Relaxed structures from a DFT study of Co on Ni's site at the 1/2⟨110⟩ edge dislocation in Ni (Fm-3m)

They can include metastable forms and reference structures, such as a clean host or a free molecule. Learned potentials proposed many of the starting structures, and made any amorphous part.

The defect in the dipole's cell (CoNi743, net moment 479.6 μB), relaxed in RPBE with the first 502 atoms held:
744
Lattice="39.1815 0 0 0.065 24.6281 2.177 0 0 8.7077" pbc="T T T"
Ni 13.014 1.258 0.639
Ni 28.683 6.847 0.636
Ni 23.668 6.92 0.636
Ni 26.174 6.865 0.636
Ni 31.193 6.863 0.636
Ni 33.701 6.915 0.635
Ni 21.172 7.009 0.636
Ni 36.202 7.001 0.634
Ni 18.698 7.128 0.649
Ni 38.684 7.111 0.64
Ni 26.06 0.731 0.725
Ni 28.665 0.705 0.728
Ni 31.269 0.728 0.726
Ni 23.46 0.802 0.715
Ni 33.866 0.796 0.716
Ni 20.858 0.911 0.698
Ni 36.464 0.9 0.699
Ni 18.248 1.038 0.679
Ni 39.068 1.021 0.682
Ni 15.633 1.165 0.658
Ni 1.95 7.242 0.672
Ni 16.267 7.271 0.694
Ni 4.35 7.377 0.751
Ni 13.881 7.39 0.792
Ni 6.726 7.414 0.866
Ni 9.112 7.386 0.933
Ni 11.504 7.396 0.901
Ni 17.029 3.124 1.344
Ni 3.725 3.226 1.322
Ni 14.4 3.247 1.309
Ni 6.372 3.305 1.284
Ni 9.052 3.316 1.261
Ni 11.738 3.307 1.273
Ni 25.069 15.135 1.347
Ni 24.807 2.797 1.403
Ni 27.382 2.752 1.409
Ni 29.956 2.751 1.409
Ni 32.53 2.794 1.404
Ni 22.227 2.881 1.39
Ni 35.106 2.874 1.392
Ni 19.637 2.994 1.37
Ni 37.691 2.981 1.375
Ni 1.107 3.103 1.352
Ni 24.971 8.947 1.364
Ni 27.45 8.913 1.356
Ni 29.931 8.911 1.356
Ni 32.411 8.943 1.363
Ni 22.498 9.021 1.375
Ni 34.887 9.013 1.372
Ni 20.04 9.131 1.393
Ni 37.35 9.117 1.386
Ni 0.614 9.246 1.412
Ni 17.6 9.268 1.424
Ni 32.336 15.127 1.351
Ni 22.64 15.215 1.405
Ni 34.765 15.207 1.408
Ni 20.211 15.354 1.45
Ni 15.171 9.404 1.471
Ni 12.743 9.474 1.529
Ni 17.768 15.489 1.479
Ni 7.706 5.32 1.839
Ni 10.4 5.315 1.826
Ni 4.979 5.29 1.928
Ni 13.115 5.297 1.888
Ni 28.704 17.22 1.934
Ni 18.449 5.08 2.047
Ni 2.304 5.186 2.016
Ni 15.824 5.208 1.991
Ni 26.314 17.205 1.98
Ni 31.092 17.194 1.988
Ni 26.131 4.813 2.101
Ni 28.675 4.793 2.104
Ni 31.219 4.811 2.102
Ni 23.583 4.872 2.093
Ni 33.765 4.868 2.095
Ni 21.026 4.964 2.076
Ni 36.318 4.956 2.081
Ni 38.884 5.065 2.058
Ni 23.775 11.042 2.103
Ni 26.235 10.99 2.083
Ni 28.695 10.974 2.074
Ni 31.156 10.986 2.083
Ni 33.618 11.035 2.101
Ni 21.322 11.14 2.126
Ni 36.073 11.129 2.122
Ni 23.938 17.223 2.092
Ni 33.468 17.216 2.102
Ni 18.88 11.273 2.152
Ni 16.441 11.41 2.183
Ni 21.547 17.353 2.184
Ni 19.109 17.493 2.223
Ni 27.405 23.308 2.239
Ni 30.05 23.306 2.238
Ni 24.772 23.355 2.228
Ni 32.679 23.351 2.227
Ni 35.293 23.446 2.207
Ni 22.154 23.455 2.208
Ni 19.539 23.582 2.188
Ni 16.931 23.709 2.169
Ni 16.941 1.103 2.846
Ni 14.324 1.217 2.825
Ni 29.938 6.85 2.813
Ni 24.92 6.888 2.813
Ni 27.428 6.852 2.813
Ni 32.447 6.885 2.813
Ni 22.418 6.961 2.812
Ni 34.953 6.954 2.812
Ni 19.931 7.065 2.817
Ni 37.446 7.053 2.812
Ni 0.732 7.174 2.829
Ni 17.476 7.196 2.843
Ni 27.479 13.049 2.788
Ni 29.92 13.046 2.789
Ni 25.035 13.074 2.814
Ni 32.365 13.067 2.815
Ni 34.812 13.142 2.85
Ni 22.589 13.151 2.85
Ni 27.362 0.712 2.904
Ni 29.968 0.711 2.905
Ni 24.76 0.761 2.898
Ni 32.568 0.757 2.899
Ni 35.164 0.845 2.885
Ni 22.16 0.853 2.884
Ni 19.554 0.973 2.865
Ni 37.765 0.959 2.868
Ni 3.156 7.313 2.882
Ni 15.07 7.342 2.914
Ni 20.15 13.279 2.883
Ni 17.709 13.417 2.911
Ni 5.539 7.412 2.986
Ni 12.693 7.405 3.028
Ni 20.642 19.477 3.014
Ni 18.051 19.599 2.978
Ni 7.917 7.398 3.088
Ni 10.31 7.385 3.107
Ni 34.149 19.347 3.078
Ni 23.295 19.355 3.089
Ni 26.022 19.294 3.191
Ni 28.723 19.287 3.222
Ni 31.426 19.287 3.182
Ni 7.709 3.316 3.446
Ni 10.396 3.313 3.439
Ni 38.988 3.041 3.541
Ni 18.335 3.058 3.535
Ni 2.413 3.166 3.515
Ni 15.718 3.189 3.505
Ni 5.044 3.275 3.48
Ni 13.074 3.287 3.467
Ni 26.21 8.926 3.536
Ni 28.69 8.908 3.532
Ni 31.171 8.923 3.536
Ni 23.733 8.979 3.546
Ni 33.65 8.973 3.544
Ni 26.282 15.124 3.499
Ni 28.702 15.123 3.478
Ni 31.123 15.117 3.502
Ni 28.669 2.746 3.586
Ni 23.518 2.835 3.574
Ni 26.095 2.769 3.584
Ni 31.243 2.767 3.585
Ni 33.817 2.83 3.576
Ni 20.934 2.935 3.558
Ni 36.397 2.925 3.561
Ni 21.267 9.072 3.56
Ni 36.121 9.061 3.555
Ni 18.818 9.197 3.583
Ni 38.576 9.179 3.574
Ni 16.385 9.34 3.623
Ni 23.854 15.164 3.553
Ni 33.551 15.156 3.557
Ni 21.427 15.282 3.606
Ni 35.98 15.273 3.609
Ni 18.992 15.424 3.644
Ni 13.957 9.45 3.677
Ni 16.54 15.546 3.665
Ni 32.739 21.32 3.747
Ni 22.068 21.431 3.714
Ni 35.373 21.423 3.711
Ni 19.453 21.563 3.685
Ni 16.857 21.684 3.663
Ni 24.708 21.325 3.751
Ni 27.382 21.292 3.781
Ni 30.07 21.288 3.779
Ni 9.055 5.318 4.001
Ni 11.751 5.312 4.023
Ni 6.346 5.315 4.052
Ni 14.48 5.262 4.12
Ni 27.507 17.217 4.121
Ni 29.9 17.211 4.126
Ni 19.742 5.019 4.241
Ni 37.598 5.008 4.248
Ni 0.997 5.125 4.218
Ni 17.145 5.144 4.201
Ni 3.63 5.245 4.156
Ni 25.125 17.199 4.21
Ni 32.28 17.189 4.22
Ni 24.858 4.838 4.275
Ni 27.404 4.798 4.28
Ni 29.947 4.797 4.28
Ni 32.491 4.835 4.277
Ni 22.306 4.915 4.263
Ni 35.04 4.909 4.266
Ni 25.005 11.011 4.269
Ni 27.465 10.979 4.253
Ni 29.926 10.977 4.254
Ni 32.387 11.005 4.269
Ni 22.548 11.086 4.291
Ni 34.847 11.077 4.288
Ni 20.1 11.204 4.315
Ni 37.297 11.19 4.31
Ni 17.661 11.343 4.344
Ni 22.747 17.28 4.322
Ni 34.66 17.274 4.329
Ni 15.63 23.765 4.337
Ni 15.22 11.467 4.377
Ni 20.335 17.426 4.386
Ni 17.874 17.554 4.407
Ni 26.086 23.325 4.412
Ni 28.728 23.302 4.417
Ni 31.367 23.322 4.411
Ni 23.463 23.399 4.395
Ni 33.986 23.393 4.394
Ni 20.846 23.517 4.375
Ni 36.598 23.506 4.375
Ni 18.234 23.647 4.355
Ni 18.248 1.038 5.032
Ni 39.068 1.021 5.036
Ni 15.633 1.165 5.012
Ni 13.014 1.258 4.993
Ni 28.683 6.847 4.99
Ni 23.668 6.92 4.989
Ni 26.174 6.865 4.99
Ni 31.193 6.863 4.99
Ni 33.701 6.915 4.989
Ni 21.172 7.009 4.99
Ni 36.202 7.001 4.988
Ni 18.698 7.128 5.003
Ni 38.684 7.111 4.994
Ni 1.95 7.242 5.026
Ni 16.267 7.271 5.048
Ni 28.699 13.046 4.962
Ni 23.811 13.104 5.009
Ni 26.257 13.056 4.975
Ni 31.142 13.051 4.976
Ni 33.589 13.097 5.01
Ni 21.369 13.211 5.044
Ni 36.033 13.2 5.043
Ni 26.06 0.731 5.079
Ni 28.665 0.706 5.082
Ni 31.269 0.728 5.08
Ni 23.46 0.802 5.069
Ni 33.866 0.796 5.069
Ni 20.858 0.911 5.052
Ni 36.464 0.9 5.053
Ni 4.35 7.376 5.105
Ni 13.881 7.39 5.146
Ni 18.93 13.349 5.075
Ni 16.486 13.479 5.1
Ni 16.768 19.653 5.144
Ni 6.726 7.414 5.22
Ni 21.957 19.413 5.221
Ni 35.48 19.403 5.214
Ni 19.341 19.54 5.171
Ni 9.112 7.386 5.287
Ni 11.504 7.395 5.255
Ni 24.656 19.314 5.321
Ni 32.793 19.306 5.309
Ni 27.377 19.29 5.393
Ni 30.069 19.285 5.389
Ni 6.372 3.305 5.638
Ni 9.051 3.316 5.615
Ni 11.738 3.307 5.626
Ni 22.227 2.881 5.744
Ni 35.106 2.874 5.746
Ni 19.637 2.994 5.724
Ni 37.691 2.981 5.728
Ni 1.107 3.103 5.706
Ni 17.029 3.124 5.698
Ni 3.725 3.226 5.675
Ni 14.4 3.247 5.663
Ni 24.971 8.947 5.717
Ni 27.45 8.913 5.71
Ni 29.931 8.911 5.71
Ni 32.411 8.943 5.716
Ni 22.498 9.021 5.729
Ni 34.887 9.013 5.726
Ni 20.04 9.131 5.746
Ni 37.35 9.117 5.739
Ni 25.069 15.135 5.701
Ni 27.492 15.124 5.66
Ni 29.911 15.119 5.662
Ni 32.336 15.127 5.705
Ni 24.807 2.797 5.757
Ni 27.382 2.752 5.762
Ni 29.956 2.751 5.763
Ni 32.53 2.794 5.758
Ni 0.614 9.246 5.765
Ni 17.6 9.268 5.778
Ni 15.171 9.404 5.825
Ni 22.64 15.215 5.758
Ni 34.765 15.207 5.761
Ni 20.211 15.354 5.804
Ni 17.768 15.489 5.833
Ni 18.153 21.625 5.85
Ni 12.743 9.474 5.883
Ni 26.041 21.301 5.946
Ni 31.409 21.295 5.943
Ni 23.384 21.371 5.908
Ni 34.06 21.365 5.905
Ni 20.758 21.497 5.875
Ni 28.726 21.289 5.962
Ni 7.706 5.32 6.193
Ni 10.4 5.315 6.18
Ni 13.115 5.297 6.241
Ni 15.824 5.208 6.345
Ni 4.98 5.29 6.282
Ni 26.314 17.205 6.333
Ni 28.704 17.22 6.288
Ni 31.092 17.194 6.342
Ni 23.583 4.872 6.447
Ni 33.765 4.868 6.449
Ni 21.026 4.964 6.43
Ni 36.318 4.956 6.435
Ni 18.449 5.08 6.401
Ni 38.884 5.065 6.412
Ni 2.304 5.186 6.37
Ni 26.235 10.99 6.437
Ni 28.695 10.974 6.428
Ni 31.156 10.986 6.437
Ni 23.938 17.223 6.446
Ni 26.131 4.813 6.455
Ni 28.675 4.793 6.458
Ni 31.219 4.811 6.456
Ni 23.775 11.042 6.457
Ni 33.618 11.035 6.455
Ni 21.322 11.14 6.479
Ni 36.073 11.129 6.476
Ni 18.88 11.273 6.506
Ni 16.441 11.41 6.537
Ni 33.468 17.216 6.456
Ni 21.547 17.353 6.537
Ni 19.539 23.582 6.542
Ni 16.931 23.709 6.523
Ni 19.109 17.493 6.577
Ni 27.405 23.308 6.593
Ni 30.05 23.306 6.592
Ni 24.772 23.355 6.582
Ni 32.679 23.351 6.581
Ni 35.293 23.446 6.561
Ni 22.154 23.455 6.562
Ni 27.479 13.049 7.142
Ni 29.92 13.046 7.142
Ni 35.164 0.845 7.239
Ni 22.16 0.853 7.238
Ni 19.554 0.973 7.219
Ni 37.765 0.959 7.222
Ni 16.941 1.103 7.2
Ni 14.324 1.217 7.179
Ni 29.938 6.85 7.167
Ni 24.92 6.888 7.167
Ni 27.428 6.852 7.167
Ni 32.447 6.885 7.167
Ni 22.418 6.961 7.166
Ni 34.953 6.954 7.166
Ni 19.931 7.065 7.171
Ni 37.446 7.053 7.167
Ni 0.732 7.174 7.183
Ni 17.476 7.196 7.197
Ni 3.156 7.313 7.236
Ni 25.035 13.074 7.168
Ni 32.365 13.067 7.169
Ni 34.812 13.142 7.204
Ni 22.589 13.151 7.204
Ni 20.15 13.279 7.237
Ni 27.362 0.712 7.258
Ni 29.968 0.711 7.259
Ni 24.76 0.761 7.252
Ni 32.568 0.757 7.253
Ni 15.07 7.342 7.268
Ni 5.539 7.412 7.34
Ni 17.709 13.417 7.265
Ni 18.051 19.599 7.332
Ni 7.917 7.398 7.442
Ni 12.694 7.405 7.382
Ni 34.149 19.347 7.432
Ni 23.294 19.354 7.442
Ni 20.642 19.477 7.368
Ni 10.31 7.385 7.461
Ni 26.022 19.294 7.545
Ni 31.426 19.287 7.536
Ni 28.723 19.288 7.576
Ni 5.044 3.275 7.834
Ni 7.709 3.316 7.8
Ni 10.396 3.314 7.793
Ni 13.074 3.287 7.821
Ni 28.702 15.123 7.833
Ni 28.669 2.746 7.94
Ni 23.518 2.835 7.928
Ni 26.095 2.769 7.938
Ni 31.243 2.767 7.939
Ni 33.817 2.83 7.93
Ni 20.934 2.935 7.912
Ni 36.397 2.925 7.915
Ni 38.988 3.041 7.895
Ni 18.335 3.058 7.889
Ni 2.413 3.167 7.869
Ni 15.718 3.19 7.859
Ni 26.21 8.926 7.89
Ni 28.69 8.908 7.886
Ni 31.171 8.923 7.89
Ni 23.733 8.979 7.9
Ni 33.65 8.973 7.898
Ni 21.267 9.072 7.914
Ni 36.121 9.061 7.909
Ni 18.818 9.197 7.937
Ni 38.576 9.179 7.928
Ni 26.282 15.124 7.853
Ni 31.123 15.117 7.856
Ni 23.854 15.164 7.907
Ni 33.551 15.156 7.911
Ni 16.385 9.34 7.977
Ni 13.957 9.45 8.031
Ni 21.427 15.282 7.961
Ni 35.98 15.273 7.963
Ni 18.992 15.424 7.998
Ni 16.54 15.546 8.019
Ni 19.453 21.563 8.038
Ni 16.857 21.684 8.016
Ni 24.707 21.325 8.105
Ni 27.382 21.292 8.135
Ni 30.069 21.288 8.133
Ni 32.739 21.32 8.101
Ni 22.068 21.431 8.067
Ni 35.373 21.423 8.065
Ni 6.346 5.315 8.406
Ni 9.054 5.318 8.355
Ni 11.751 5.312 8.377
Ni 3.63 5.245 8.51
Ni 14.48 5.262 8.474
Ni 27.507 17.217 8.475
Ni 29.901 17.211 8.48
Ni 24.858 4.838 8.629
Ni 27.404 4.798 8.634
Ni 29.947 4.797 8.635
Ni 32.491 4.835 8.631
Ni 22.306 4.915 8.617
Ni 35.04 4.909 8.62
Ni 19.742 5.019 8.595
Ni 37.598 5.008 8.602
Ni 0.997 5.125 8.572
Ni 17.145 5.144 8.556
Ni 25.005 11.011 8.623
Ni 27.465 10.979 8.608
Ni 29.926 10.976 8.608
Ni 32.387 11.005 8.623
Ni 22.548 11.086 8.645
Ni 34.847 11.077 8.642
Ni 25.125 17.2 8.564
Ni 32.28 17.189 8.575
Ni 20.1 11.204 8.669
Ni 37.297 11.19 8.664
Ni 17.661 11.343 8.698
Ni 15.22 11.467 8.731
Ni 22.747 17.28 8.676
Ni 34.66 17.274 8.683
Ni 20.335 17.426 8.74
Ni 23.463 23.399 8.749
Ni 33.986 23.393 8.749
Ni 20.846 23.517 8.729
Ni 36.598 23.506 8.729
Ni 18.234 23.647 8.709
Ni 15.63 23.765 8.691
Ni 17.874 17.554 8.761
Ni 26.086 23.325 8.766
Ni 28.728 23.303 8.771
Ni 31.367 23.322 8.765
Ni 28.699 13.046 9.315
Ni 26.258 13.056 9.329
Ni 31.142 13.051 9.331
Ni 23.811 13.104 9.363
Ni 33.589 13.097 9.364
Ni 21.369 13.211 9.398
Ni 36.033 13.2 9.397
Ni 18.93 13.349 9.429
Ni 16.486 13.479 9.454
Ni 19.341 19.54 9.525
Ni 16.768 19.653 9.498
Ni 21.957 19.413 9.576
Ni 35.48 19.403 9.569
Ni 24.656 19.314 9.675
Ni 27.377 19.289 9.747
Ni 30.069 19.285 9.744
Ni 32.793 19.306 9.663
Ni 27.492 15.124 10.014
Ni 29.911 15.119 10.016
Ni 20.758 21.497 10.229
Ni 18.153 21.625 10.204
Ni 26.041 21.301 10.3
Ni 28.726 21.289 10.316
Ni 31.409 21.295 10.297
Ni 23.384 21.371 10.262
Ni 34.06 21.365 10.259
Ni 5.109 1.244 0.644
Ni 7.734 1.295 0.631
Ni 10.379 1.299 0.629
Ni 2.495 1.144 0.663
Ni 3.046 9.381 1.454
Ni 5.475 9.473 1.51
Ni 37.195 15.341 1.452
Ni 0.458 15.472 1.48
Ni 2.92 15.581 1.495
Ni 15.308 15.595 1.495
Ni 5.396 15.661 1.506
Ni 7.871 15.697 1.513
Ni 10.354 15.694 1.513
Ni 12.834 15.663 1.506
Ni 7.901 9.487 1.557
Ni 10.32 9.48 1.565
Ni 38.518 11.255 2.146
Ni 6.521 23.869 2.143
Ni 9.123 23.898 2.14
Ni 11.729 23.879 2.143
Ni 1.777 11.389 2.175
Ni 4.22 11.498 2.208
Ni 13.998 11.509 2.218
Ni 6.667 11.552 2.242
Ni 35.862 17.344 2.189
Ni 38.303 17.478 2.225
Ni 1.599 17.591 2.234
Ni 16.632 17.608 2.233
Ni 4.108 17.681 2.233
Co 6.608 17.737 2.231
Ni 11.63 17.743 2.233
Ni 14.135 17.693 2.233
Ni 9.111 17.758 2.233
Ni 37.902 23.568 2.189
Ni 1.325 23.69 2.171
Ni 3.924 23.797 2.154
Ni 14.33 23.814 2.152
Ni 9.111 11.56 2.26
Ni 11.552 11.55 2.25
Ni 1.19 1.083 2.85
Ni 3.801 1.199 2.83
Ni 6.419 1.276 2.813
Ni 9.055 1.302 2.806
Ni 11.699 1.284 2.81
Ni 37.252 13.266 2.881
Ni 0.512 13.399 2.909
Ni 2.961 13.516 2.931
Ni 15.26 13.531 2.934
Ni 5.308 19.757 2.944
Ni 7.846 19.799 2.94
Ni 10.391 19.808 2.941
Ni 12.938 19.773 2.947
Ni 5.42 13.595 2.951
Ni 7.881 13.628 2.967
Ni 10.342 13.628 2.97
Ni 12.802 13.6 2.956
Ni 36.791 19.465 3.01
Ni 0.195 19.582 2.977
Ni 2.757 19.684 2.957
Ni 15.489 19.701 2.958
Ni 1.832 9.315 3.608
Ni 38.415 15.409 3.645
Ni 3.973 21.767 3.648
Ni 6.55 21.831 3.638
Ni 11.697 21.84 3.638
Ni 14.274 21.78 3.647
Ni 9.125 21.861 3.637
Ni 4.261 9.437 3.658
Ni 6.689 9.487 3.714
Ni 9.111 9.482 3.743
Ni 11.531 9.481 3.729
Ni 1.686 15.53 3.665
Ni 4.153 15.621 3.678
Ni 14.072 15.634 3.678
Ni 6.633 15.685 3.681
Ni 9.116 15.695 3.691
Ni 11.595 15.683 3.687
Ni 37.983 21.548 3.684
Ni 1.395 21.666 3.663
Ni 0.557 11.322 4.337
Ni 2.624 23.747 4.34
Ni 5.222 23.838 4.324
Ni 7.821 23.89 4.317
Ni 10.427 23.896 4.318
Ni 13.03 23.852 4.323
Ni 2.998 11.449 4.368
Ni 5.444 11.532 4.402
Ni 12.774 11.536 4.413
Ni 7.89 11.559 4.431
Ni 10.331 11.557 4.436
Ni 37.077 17.414 4.389
Ni 0.358 17.537 4.409
Ni 2.85 17.639 4.409
Ni 5.357 17.713 4.403
Ni 12.881 17.723 4.409
Ni 15.385 17.654 4.41
Ni 7.86 17.752 4.403
Ni 10.372 17.755 4.407
Ni 39.205 23.63 4.357
Ni 2.495 1.143 5.017
Ni 5.108 1.244 4.998
Ni 7.734 1.295 4.985
Ni 10.379 1.298 4.983
Ni 38.473 13.333 5.073
Ni 1.735 13.461 5.097
Ni 4.19 13.56 5.118
Ni 6.65 13.613 5.139
Ni 9.111 13.63 5.148
Ni 11.572 13.618 5.141
Ni 14.032 13.571 5.122
Ni 1.478 19.636 5.143
Ni 4.032 19.727 5.127
Ni 14.212 19.741 5.128
Ni 6.578 19.789 5.123
Ni 9.12 19.811 5.118
Ni 11.664 19.795 5.12
Ni 38.089 19.525 5.168
Ni 3.046 9.381 5.808
Ni 37.196 15.342 5.806
Ni 0.458 15.472 5.834
Ni 2.919 15.581 5.849
Ni 15.308 15.595 5.849
Ni 0.1 21.609 5.85
Ni 2.686 21.718 5.831
Ni 15.564 21.736 5.831
Ni 5.263 21.802 5.819
Ni 12.985 21.815 5.818
Ni 7.837 21.85 5.813
Ni 10.41 21.855 5.813
Ni 5.475 9.472 5.863
Ni 7.901 9.486 5.911
Ni 10.32 9.48 5.918
Ni 5.393 15.656 5.857
Ni 7.874 15.692 5.864
Ni 10.355 15.694 5.867
Ni 12.834 15.663 5.86
Ni 36.681 21.485 5.873
Ni 38.518 11.255 6.5
Ni 1.777 11.389 6.529
Ni 35.862 17.345 6.542
Ni 37.902 23.568 6.543
Ni 1.325 23.69 6.525
Ni 3.924 23.797 6.508
Ni 14.329 23.813 6.506
Ni 6.521 23.871 6.496
Ni 9.123 23.898 6.494
Ni 11.729 23.879 6.497
Ni 4.22 11.498 6.562
Ni 6.667 11.55 6.597
Ni 13.998 11.509 6.572
Ni 9.111 11.559 6.614
Ni 11.552 11.55 6.604
Ni 38.304 17.478 6.579
Ni 1.602 17.591 6.588
Ni 16.632 17.608 6.587
Ni 4.098 17.68 6.586
Ni 6.608 17.737 6.585
Ni 11.627 17.743 6.587
Ni 14.134 17.693 6.587
Ni 9.121 17.758 6.586
Ni 1.19 1.083 7.204
Ni 3.801 1.199 7.184
Ni 6.419 1.276 7.167
Ni 9.056 1.302 7.16
Ni 11.699 1.285 7.163
Ni 37.253 13.266 7.235
Ni 0.512 13.399 7.263
Ni 2.961 13.516 7.285
Ni 15.26 13.531 7.288
Ni 5.419 13.593 7.305
Ni 7.881 13.627 7.321
Ni 10.342 13.628 7.324
Ni 12.802 13.6 7.31
Ni 0.195 19.582 7.331
Ni 2.756 19.684 7.311
Ni 15.488 19.701 7.312
Ni 5.305 19.761 7.301
Ni 7.85 19.804 7.297
Ni 10.393 19.808 7.296
Ni 12.938 19.773 7.301
Ni 36.791 19.465 7.364
Ni 1.832 9.315 7.962
Ni 4.261 9.437 8.011
Ni 38.416 15.409 7.999
Ni 1.687 15.53 8.02
Ni 4.156 15.623 8.031
Ni 14.072 15.634 8.032
Ni 6.633 15.677 8.036
Ni 9.113 15.697 8.044
Ni 11.594 15.683 8.041
Ni 37.983 21.548 8.038
Ni 1.394 21.666 8.017
Ni 3.976 21.764 8.001
Ni 6.55 21.834 7.99
Ni 11.697 21.84 7.992
Ni 14.274 21.78 8.001
Ni 9.123 21.858 7.99
Ni 6.689 9.487 8.068
Ni 9.111 9.482 8.097
Ni 11.531 9.481 8.083
Ni 0.557 11.322 8.691
Ni 2.997 11.448 8.721
Ni 37.077 17.414 8.743
Ni 39.205 23.63 8.711
Ni 2.625 23.747 8.693
Ni 5.222 23.838 8.679
Ni 7.821 23.89 8.672
Ni 10.426 23.895 8.672
Ni 13.029 23.852 8.677
Ni 5.444 11.532 8.757
Ni 12.774 11.536 8.767
Ni 7.89 11.559 8.786
Ni 10.331 11.556 8.79
Ni 0.358 17.537 8.763
Ni 2.85 17.64 8.766
Ni 5.358 17.714 8.769
Ni 12.881 17.722 8.764
Ni 15.385 17.654 8.764
Ni 7.86 17.752 8.769
Ni 10.372 17.755 8.765
Ni 38.473 13.333 9.426
Ni 1.735 13.461 9.451
Ni 4.188 13.558 9.471
Ni 6.65 13.617 9.491
Ni 9.113 13.628 9.501
Ni 11.572 13.618 9.495
Ni 14.032 13.571 9.476
Ni 38.089 19.525 9.522
Ni 1.477 19.636 9.497
Ni 4.029 19.728 9.481
Ni 14.212 19.741 9.482
Ni 6.578 19.782 9.478
Ni 9.123 19.813 9.471
Ni 11.665 19.796 9.475
Ni 36.681 21.485 10.227
Ni 0.1 21.609 10.204
Ni 2.686 21.718 10.186
Ni 15.564 21.736 10.184
Ni 5.263 21.801 10.173
Ni 7.836 21.849 10.167
Ni 12.985 21.815 10.172
Ni 10.41 21.855 10.168
